Relaxed structures: Rb3TaSe2Po2

In Rb3TaSe2Po2, every Rb atom was replaced by Na or Cs. Each began in the structure of Rb3TaSe2Po2, and the atoms and the lattice relaxed within its symmetry.

Rb3TaSe2Po2 (Fmm2), relaxed in PBEsol:
{"group": "Fmm2", "cell": {"a": 11.371, "b": 12.759, "c": 8.838}, "sites": [["Po", "8c", 0, 0.1774, 0.3483], ["Rb", "4a", 0, 0, 0.9983], ["Rb", "8b", 0.25, 0.25, 0.098], ["Se", "8d", 0.1696, 0, 0.677], ["Ta", "4a", 0, 0, 0.5207]]}

Cs3TaSe2Po2 (Fmm2), relaxed in r2SCAN:
{"group": "Fmm2", "cell": {"a": 11.872, "b": 13.583, "c": 9.386}, "sites": [["Cs", "4a", 0, 0, 0.9952], ["Cs", "8b", 0.25, 0.25, 0.1056], ["Po", "8c", 0, 0.1671, 0.3552], ["Se", "8d", 0.1625, 0, 0.6655], ["Ta", "4a", 0, 0, 0.5178]]}
